Relaxed structures: Pa-3 ZnSe2(110) on I-42d CuInSe2(101)

2 cells of ZnSe2(110) on 3 of CuInSe2(101), with [1-1-1] along [1-3-1]; the film is strained by +3.3% and −2.3% in the plane and −0.5% along its normal. The learned potential PET-MAD placed the film on the substrate, for up to three pairs of terminations. DFT then relaxed up to 6 Å on each side of the interface, with the rest of the substrate held and the rest of the film rigid, and the same atoms of each slab alone.

The interface (30 Cu, 30 In, 140 Se and 40 Zn atoms), relaxed in r2SCAN+rVV10:
240
Lattice="8.6791 6.4874 0 -8.6791 6.4874 0 0 0 61.44" pbc="T T F"
Se -4.401 5.8 6.819
Se 1.385 5.8 6.819
Se 7.171 5.8 6.819
Se -1.185 3.359 7.987
Se -4.078 9.846 7.987
Se 1.708 9.846 7.987
In -5.349 7.661 8.195
In 0.437 7.661 8.195
In 6.223 7.661 8.195
In -2.87 5.156 8.761
In 2.916 5.156 8.761
In 0.023 11.643 8.761
Se -7.359 7.267 9.722
Se -1.573 7.267 9.722
Se 4.214 7.267 9.722
Cu -0.144 2.715 10.044
Cu -3.037 9.202 10.044
Cu 2.749 9.202 10.044
Se -4.494 4.567 10.757
Se 1.292 4.567 10.757
Se -1.601 11.055 10.757
Cu -5.768 6.517 11.386
Cu 0.018 6.517 11.386
Cu 5.804 6.517 11.386
Se -1.458 1.921 11.913
Se -4.351 8.408 11.913
Se 1.434 8.408 11.913
In -2.893 3.944 12.708
In 2.893 3.944 12.708
In 0 10.431 12.708
Se -7.058 5.888 13.355
Se -1.272 5.888 13.355
Se 4.514 5.888 13.355
In 0 1.345 14.002
In -2.893 7.833 14.002
In 2.893 7.833 14.002
Se -4.34 3.368 14.806
Se 1.446 3.368 14.806
Se -1.446 9.855 14.806
Cu -5.786 5.234 15.297
Cu 0 5.234 15.297
Cu 5.786 5.234 15.297
Se -4.514 7.178 15.944
Se 1.272 7.178 15.944
Se 7.058 7.178 15.944
Cu -2.893 2.635 16.592
Cu 2.893 2.635 16.592
Cu 0 9.123 16.592
Se -1.447 4.502 17.083
Se 4.34 4.502 17.083
Se 1.446 10.989 17.083
In 0 0.037 17.887
In -2.893 6.524 17.887
In 2.893 6.524 17.887
Se 1.621 1.981 18.534
Se -1.272 8.469 18.534
Se 4.514 8.469 18.534
In 0 3.926 19.181
In -2.893 10.413 19.181
In 2.893 10.413 19.181
Se -4.34 5.948 19.985
Se 1.447 5.948 19.985
Se 7.233 5.948 19.985
Cu -5.786 7.814 20.476
Cu 0 7.814 20.476
Cu 5.786 7.814 20.476
Se -1.621 3.271 21.123
Se 4.165 3.271 21.123
Se 1.272 9.759 21.123
Cu -2.893 5.216 21.771
Cu 2.893 5.216 21.771
Cu 0 11.703 21.771
Se -7.233 7.082 22.262
Se -1.446 7.082 22.262
Se 4.339 7.082 22.262
In 0 2.617 23.066
In -2.893 9.104 23.066
In 2.893 9.104 23.066
Se -4.165 4.561 23.713
Se 1.621 4.561 23.713
Se -1.272 11.049 23.713
In -5.786 6.506 24.36
In 0 6.506 24.36
In 5.786 6.506 24.36
Se -1.446 2.041 25.164
Se -4.339 8.528 25.164
Se 1.447 8.528 25.164
Cu -2.893 3.907 25.655
Cu 2.893 3.907 25.655
Cu 0 10.395 25.655
Se -7.407 5.852 26.302
Se -1.621 5.852 26.302
Se 4.165 5.851 26.302
Cu 0.055 1.346 26.904
Cu -2.913 7.79 26.965
Cu 2.842 7.758 26.995
Se 4.293 9.649 27.4
Se -1.459 9.65 27.409
Se 1.568 3.108 27.509
In 0.088 5.149 28.154
In -5.77 5.202 28.218
In 5.769 5.157 28.252
Se 7.329 7.198 28.745
Se -4.099 7.081 28.934
Se 1.587 7.132 28.968
In -3.035 2.539 29.546
In -0.113 9.057 29.588
In 3.009 2.558 29.684
Se -1.416 4.509 30.173
Se 1.248 11.25 30.156
Se 4.321 4.709 30.385
Cu -0.086 0.233 30.716
Cu -2.584 6.519 30.747
Cu 2.755 6.514 30.992
Se 4.035 8.54 31.53
Se -1.657 8.548 31.551
Se 1.518 1.719 31.658
Cu 0.065 3.497 31.651
Cu 2.833 10.494 31.681
Cu -2.701 10.687 32.086
Se 6.923 6.373 32.336
Se -3.462 5.893 32.889
Se 2.222 5.925 33.244
Zn 5.581 8.204 33.455
Se 0.102 4.795 33.598
Se 0.442 10.265 33.68
Se -6.222 5.081 33.752
Zn -7.161 7.343 34.027
Zn 1.316 8.025 34.098
Zn -2.765 7.857 34.262
Se -2.857 4.089 34.412
Se -3.065 10.285 34.447
Se -0.823 0.643 34.717
Se -0.659 7.093 35.225
Se 4.697 7.25 35.721
Zn -0.912 10.991 35.711
Se 2.692 2.025 35.874
Zn -4.993 4.575 36.004
Zn 3.858 4.687 35.971
Se 2.78 8.606 36.018
Zn -0.452 4.408 36.064
Se -4.128 7.084 36.181
Se -0.598 2.077 36.889
Se -0.66 8.687 37.009
Se 1.65 5.345 37.156
Se 1.478 11.826 37.174
Zn 1.492 1.354 38.106
Se -1.817 5.34 38.125
Se 6.853 5.369 38.052
Zn 5.956 7.925 38.077
Se -3.711 3.934 38.161
Se 4.939 3.99 38.175
Zn -2.771 7.938 38.197
Zn 1.541 7.996 38.205
Se 1.569 3.992 39.11
Se 1.568 10.479 39.11
Se -4.938 7.234 39.393
Se 3.741 7.234 39.393
Se 0.354 0.755 40.358
Se -1.566 2.123 40.357
Zn -4.942 4.678 40.356
Zn -0.607 4.676 40.357
Zn 3.737 4.678 40.356
Se 0.354 7.243 40.358
Se -1.566 8.61 40.357
Zn -0.607 11.163 40.357
Se -4.946 8.619 41.316
Se 3.733 8.619 41.316
Se -2.778 5.378 41.604
Se 5.901 5.378 41.604
Zn 1.569 1.439 42.563
Se 0.619 3.978 42.565
Se -6.164 5.382 42.564
Se 2.515 5.382 42.564
Zn -2.775 7.931 42.568
Zn 1.569 7.927 42.563
Zn 5.904 7.931 42.568
Se 0.619 10.466 42.565
Se -2.771 3.992 43.527
Se -2.771 10.479 43.527
Se -0.599 0.746 43.81
Se -0.598 7.234 43.81
Se 2.773 2.123 44.774
Zn -4.947 4.676 44.774
Zn -0.602 4.678 44.774
Zn 3.732 4.676 44.774
Se -3.986 7.243 44.775
Se 4.694 7.242 44.775
Se 2.773 8.61 44.774
Zn -0.602 11.165 44.774
Se -0.606 2.132 45.733
Se -0.606 8.619 45.733
Se -7.117 5.378 46.021
Se 1.561 5.378 46.021
Zn 1.565 1.444 46.986
Se -3.721 3.978 46.983
Se 4.958 3.978 46.983
Se -1.825 5.382 46.981
Se 6.855 5.382 46.981
Zn -2.771 7.927 46.98
Zn 1.565 7.931 46.986
Zn 5.908 7.927 46.98
Se 1.569 3.992 47.945
Se 1.568 10.479 47.945
Se -4.938 7.234 48.228
Se 3.741 7.234 48.228
Se 0.354 0.755 49.193
Se -1.566 2.123 49.192
Zn -4.942 4.678 49.191
Zn -0.607 4.676 49.192
Zn 3.737 4.678 49.191
Se 0.354 7.243 49.193
Se -1.566 8.61 49.192
Zn -0.607 11.163 49.192
Se -4.929 8.599 50.17
Se 3.75 8.599 50.17
Se -2.769 5.366 50.371
Se 5.91 5.366 50.371
Se 0.648 3.983 51.275
Se -6.193 5.455 51.347
Se 2.486 5.455 51.347
Se 0.648 10.471 51.275
Zn -2.79 7.721 51.503
Zn 5.889 7.721 51.503
Zn 1.619 1.511 51.558
Zn 1.619 7.998 51.558
Se -2.7 3.931 52.273
Se -2.7 10.418 52.273
Se -0.521 0.818 52.887
Se -0.521 7.305 52.887
Zn -4.88 4.528 53.173
Zn 3.799 4.528 53.173
Zn -0.575 4.532 53.314
Zn -0.575 11.019 53.314
Se 2.86 2.225 53.729
Se -4.042 7.099 53.652
Se 4.637 7.099 53.652
Se 2.86 8.713 53.729
Se -0.647 2.463 54.634
Se -0.647 8.95 54.634

The strained slab of Pa-3 ZnSe2(110) alone (80 Se and 40 Zn atoms), relaxed in r2SCAN+rVV10:
120
Lattice="8.6791 6.4874 0 -8.6791 6.4874 0 0 0 35.84" pbc="T T F"
Se -3.122 5.33 6.858
Se 5.853 5.853 7.009
Se -6.205 5.08 7.801
Se 2.363 5.732 7.848
Se 0.374 4.426 8.028
Se 0.497 10.203 7.977
Zn 5.762 7.878 8.278
Zn -2.708 7.018 8.419
Zn 1.46 7.949 8.47
Se -2.918 3.83 8.715
Zn -7.07 7.065 8.729
Se -2.975 10.718 8.76
Se -0.692 0.702 9.329
Se -0.594 7.069 9.502
Zn 3.655 5.017 9.934
Se 2.783 2.116 10.116
Zn -0.796 11.008 10.111
Zn -5.013 4.617 10.153
Zn -0.343 4.459 10.36
Se -4.049 7.141 10.412
Se 4.662 7.312 10.426
Se 2.759 8.695 10.426
Se -0.563 2.085 11.267
Se -0.707 8.69 11.26
Se -7.151 5.35 11.506
Se 1.661 5.401 11.553
Se -1.775 5.319 12.412
Se 6.863 5.348 12.447
Zn 1.59 1.376 12.477
Se -3.714 3.979 12.459
Se 4.906 4.025 12.455
Zn -2.814 8.109 12.535
Zn 1.515 7.988 12.565
Zn 5.928 7.951 12.576
Se 1.577 3.986 13.448
Se 1.578 10.473 13.448
Se -4.929 7.227 13.731
Se 3.75 7.227 13.731
Se 0.363 0.749 14.696
Se -1.557 2.117 14.695
Zn -4.933 4.671 14.695
Zn -0.598 4.67 14.695
Zn 3.746 4.671 14.695
Se 0.363 7.236 14.696
Se -1.557 8.604 14.695
Zn -0.598 11.157 14.695
Se -4.937 8.613 15.655
Se 3.742 8.613 15.655
Se -2.769 5.372 15.943
Se 5.91 5.372 15.943
Zn 1.578 1.433 16.901
Se 0.628 3.972 16.904
Se -6.155 5.376 16.902
Se 2.524 5.376 16.902
Zn -2.766 7.925 16.907
Zn 1.578 7.92 16.901
Zn 5.913 7.925 16.907
Se 0.628 10.459 16.904
Se -2.762 3.986 17.866
Se -2.762 10.473 17.866
Se -0.59 0.74 18.149
Se -0.59 7.227 18.149
Se 2.782 2.117 19.113
Zn -4.938 4.67 19.113
Zn -0.593 4.671 19.113
Zn 3.741 4.67 19.113
Se -3.977 7.236 19.114
Se 4.703 7.236 19.114
Se 2.782 8.604 19.113
Zn -0.593 11.159 19.113
Se -0.597 2.125 20.072
Se -0.597 8.613 20.072
Se -7.109 5.372 20.36
Se 1.571 5.372 20.36
Zn 1.574 1.437 21.324
Se -3.712 3.972 21.321
Se 4.967 3.972 21.321
Se -1.815 5.376 21.32
Se 6.864 5.376 21.32
Zn -2.762 7.92 21.319
Zn 1.574 7.925 21.324
Zn 5.917 7.92 21.319
Se 1.577 3.986 22.284
Se 1.578 10.473 22.284
Se -4.929 7.227 22.566
Se 3.75 7.227 22.566
Se 0.363 0.749 23.531
Se -1.557 2.117 23.53
Zn -4.933 4.671 23.53
Zn -0.598 4.67 23.53
Zn 3.746 4.671 23.53
Se 0.363 7.236 23.531
Se -1.557 8.604 23.53
Zn -0.598 11.157 23.53
Se -4.92 8.593 24.509
Se 3.759 8.593 24.509
Se -2.76 5.36 24.71
Se 5.919 5.36 24.71
Se 0.657 3.977 25.613
Se 0.657 10.464 25.613
Se -6.184 5.448 25.686
Se 2.495 5.448 25.686
Zn -2.781 7.715 25.842
Zn 5.898 7.715 25.842
Zn 1.628 1.505 25.897
Zn 1.628 7.992 25.897
Se -2.691 3.924 26.612
Se -2.691 10.412 26.612
Se -0.512 0.812 27.226
Se -0.512 7.299 27.226
Zn -4.871 4.522 27.512
Zn 3.808 4.522 27.512
Zn -0.566 4.525 27.653
Zn -0.566 11.012 27.653
Se -4.033 7.092 27.99
Se 4.646 7.092 27.99
Se 2.869 2.219 28.068
Se 2.869 8.706 28.068
Se -0.638 2.457 28.973
Se -0.638 8.944 28.973

The interface (30 Cu, 30 In, 140 Se and 40 Zn atoms), relaxed in r2SCAN+rVV10:
240
Lattice="8.6791 6.4874 0 -8.6791 6.4874 0 0 0 61.44" pbc="T T F"
Se 1.609 2.059 6.793
Se -1.284 8.546 6.793
Se 4.502 8.546 6.793
Cu 0.001 0.68 7.567
Cu -2.892 7.167 7.567
Cu 2.894 7.167 7.567
Cu 0.295 3.376 8.162
Cu -2.598 9.863 8.162
Cu 3.188 9.863 8.162
Se -4.482 5.729 8.341
Se 1.304 5.729 8.341
Se 7.09 5.729 8.341
In -5.903 7.874 8.985
In -0.117 7.874 8.985
In 5.669 7.874 8.985
Se -1.355 3.284 9.8
Se -4.248 9.772 9.8
Se 1.538 9.772 9.8
In -2.915 5.309 10.389
In 2.871 5.309 10.389
In -0.022 11.796 10.389
Se -7.224 7.289 11.191
Se -1.438 7.289 11.191
Se 4.348 7.289 11.191
Cu 0 2.654 11.683
Cu -2.893 9.141 11.683
Cu 2.893 9.141 11.683
Se -4.514 4.598 12.331
Se 1.272 4.598 12.331
Se -1.621 11.085 12.331
Cu -5.786 6.542 12.978
Cu 0 6.542 12.978
Cu 5.786 6.542 12.978
Se -1.446 1.922 13.469
Se -4.34 8.409 13.469
Se 1.446 8.409 13.469
In -2.893 3.944 14.273
In 2.893 3.944 14.273
In 0 10.431 14.273
Se -7.058 5.888 14.92
Se -1.272 5.888 14.92
Se 4.514 5.888 14.92
In 0 1.345 15.567
In -2.893 7.833 15.567
In 2.893 7.833 15.567
Se -4.34 3.368 16.371
Se 1.446 3.368 16.371
Se -1.446 9.855 16.371
Cu -5.786 5.234 16.862
Cu 0 5.234 16.862
Cu 5.786 5.234 16.862
Se -4.514 7.178 17.509
Se 1.272 7.178 17.509
Se 7.058 7.178 17.509
Cu -2.893 2.635 18.157
Cu 2.893 2.635 18.157
Cu 0 9.123 18.157
Se -1.447 4.502 18.648
Se 4.34 4.502 18.648
Se 1.446 10.989 18.648
In 0 0.037 19.451
In -2.893 6.524 19.451
In 2.893 6.524 19.451
Se 1.621 1.981 20.099
Se -1.272 8.469 20.099
Se 4.514 8.469 20.099
In 0 3.926 20.746
In -2.893 10.413 20.746
In 2.893 10.413 20.746
Se -4.34 5.948 21.55
Se 1.447 5.948 21.55
Se 7.233 5.948 21.55
Cu -5.786 7.814 22.041
Cu 0 7.814 22.041
Cu 5.786 7.814 22.041
Se -1.621 3.271 22.688
Se 4.165 3.271 22.688
Se 1.272 9.759 22.688
Cu -2.893 5.216 23.336
Cu 2.893 5.216 23.336
Cu 0 11.703 23.336
Se -7.233 7.082 23.827
Se -1.446 7.082 23.827
Se 4.339 7.082 23.827
In 0 2.617 24.63
In -2.893 9.104 24.63
In 2.893 9.104 24.63
Se -4.165 4.561 25.278
Se 1.621 4.561 25.278
Se -1.272 11.049 25.278
In -5.786 6.506 25.925
In 0 6.506 25.925
In 5.786 6.506 25.925
Se -1.502 2.098 26.695
Se -4.376 8.543 26.703
Se 1.464 8.518 26.738
Cu -0.035 10.346 27.21
Cu -3.028 3.899 27.328
Cu 2.824 3.887 27.257
Se -7.449 5.831 27.793
Se 4.146 5.822 27.834
Se -1.6 5.792 27.878
Cu 0.064 1.357 28.341
Cu -2.952 7.693 28.428
Cu 2.911 7.78 28.515
Se -1.499 9.56 28.935
Se 1.427 3.202 29.105
Se 4.258 9.678 29.176
In 5.83 5.181 29.713
In -5.871 5.301 29.801
In 0.027 5.29 29.874
Se 7.332 7.207 30.159
Se -4.169 7.117 30.385
Se 1.788 7.076 30.506
In 0.161 9.063 30.897
In 3.046 2.636 31.07
In -2.849 2.561 31.243
Se 0.934 11.394 31.611
Se -1.72 4.895 31.853
Se 4.773 4.425 31.976
Se -0.733 1.319 32.84
Se -0.84 7.886 32.988
Se 2.486 2.052 33.593
Se 4.727 8.148 33.61
Se 2.782 9.567 33.568
Zn 3.777 5.807 33.721
Se -4.017 7.597 33.784
Zn -0.374 12.026 33.809
Zn -0.628 4.918 34.023
Zn -4.984 5.338 34.269
Se -0.735 9.554 34.643
Se 1.495 6.05 34.772
Se -0.604 2.637 34.914
Se -7.104 6.189 35.205
Zn -2.951 8.771 35.8
Zn 1.576 8.965 35.786
Se 4.844 4.772 35.86
Se -1.804 6.041 35.971
Se 6.82 6.057 35.981
Zn -2.735 2.048 36.133
Zn 1.498 2.223 36.225
Se -3.643 4.582 36.157
Se 1.609 4.748 36.827
Se 1.511 11.163 37.047
Se -4.956 7.965 37.209
Se 3.668 7.961 37.186
Se 0.337 7.978 38.087
Zn -4.979 5.364 38.241
Zn 3.712 5.381 38.18
Zn -0.569 5.491 38.167
Se -1.643 9.272 38.152
Zn -0.736 11.719 38.183
Se 0.293 1.405 38.291
Se -1.563 2.856 38.282
Se 3.692 2.842 39.144
Se 3.692 9.33 39.144
Se -2.815 6.088 39.426
Se 5.864 6.088 39.426
Zn -2.818 2.156 40.39
Zn 1.516 2.158 40.39
Se 0.557 4.711 40.39
Se -6.202 6.079 40.391
Se 2.477 6.079 40.391
Zn -2.818 8.644 40.39
Zn 1.516 8.646 40.39
Se 0.557 11.199 40.39
Se -2.822 4.703 41.35
Se 5.856 4.703 41.35
Se -0.655 1.456 41.638
Se -0.655 7.944 41.638
Se 2.742 2.856 42.599
Zn -4.987 5.395 42.596
Zn -0.651 5.391 42.602
Zn 3.692 5.395 42.596
Se -4.041 7.94 42.598
Se 4.638 7.94 42.598
Se 2.742 9.343 42.599
Zn -0.651 11.878 42.602
Se -0.648 2.842 43.561
Se -0.648 9.33 43.561
Se -7.154 6.088 43.844
Se 1.525 6.088 43.844
Zn -2.823 2.158 44.808
Zn 1.521 2.156 44.808
Se -3.782 4.711 44.808
Se 4.896 4.711 44.808
Se -1.862 6.079 44.809
Se 6.817 6.079 44.809
Zn -2.823 8.646 44.808
Zn 1.521 8.644 44.808
Se 1.517 4.703 45.767
Se 1.517 11.19 45.767
Se -4.994 7.944 46.055
Se 3.685 7.944 46.055
Se 0.299 1.452 47.015
Se -1.597 2.856 47.016
Zn -4.991 5.391 47.019
Zn -0.647 5.395 47.014
Zn 3.688 5.391 47.019
Se 0.299 7.94 47.015
Se -1.597 9.343 47.016
Zn -0.647 11.882 47.014
Se 3.692 2.842 47.978
Se 3.692 9.33 47.978
Se -2.815 6.088 48.261
Se 5.864 6.088 48.261
Zn -2.818 2.156 49.225
Zn 1.516 2.158 49.225
Se 0.557 4.711 49.225
Se -6.202 6.079 49.226
Se 2.477 6.079 49.226
Zn -2.818 8.644 49.225
Zn 1.516 8.646 49.225
Se 0.557 11.199 49.225
Se -2.805 4.722 50.204
Se 5.874 4.722 50.204
Se -0.646 1.468 50.405
Se -0.646 7.955 50.405
Se 2.772 2.851 51.309
Se 2.772 9.338 51.309
Se -4.07 7.867 51.381
Se 4.609 7.867 51.381
Zn -0.667 5.6 51.537
Zn -0.667 12.088 51.537
Zn -4.937 5.323 51.592
Zn 3.742 5.323 51.592
Se -0.576 2.904 52.307
Se -0.576 9.391 52.307
Se -7.077 6.016 52.921
Se 1.602 6.016 52.921
Zn -2.757 2.306 53.207
Zn -2.757 8.793 53.207
Zn 1.548 2.303 53.348
Zn 1.548 8.79 53.348
Se -1.919 6.223 53.685
Se 6.76 6.223 53.685
Se -3.695 4.609 53.763
Se 4.984 4.609 53.763
Se 1.476 4.371 54.668
Se 1.476 10.859 54.668
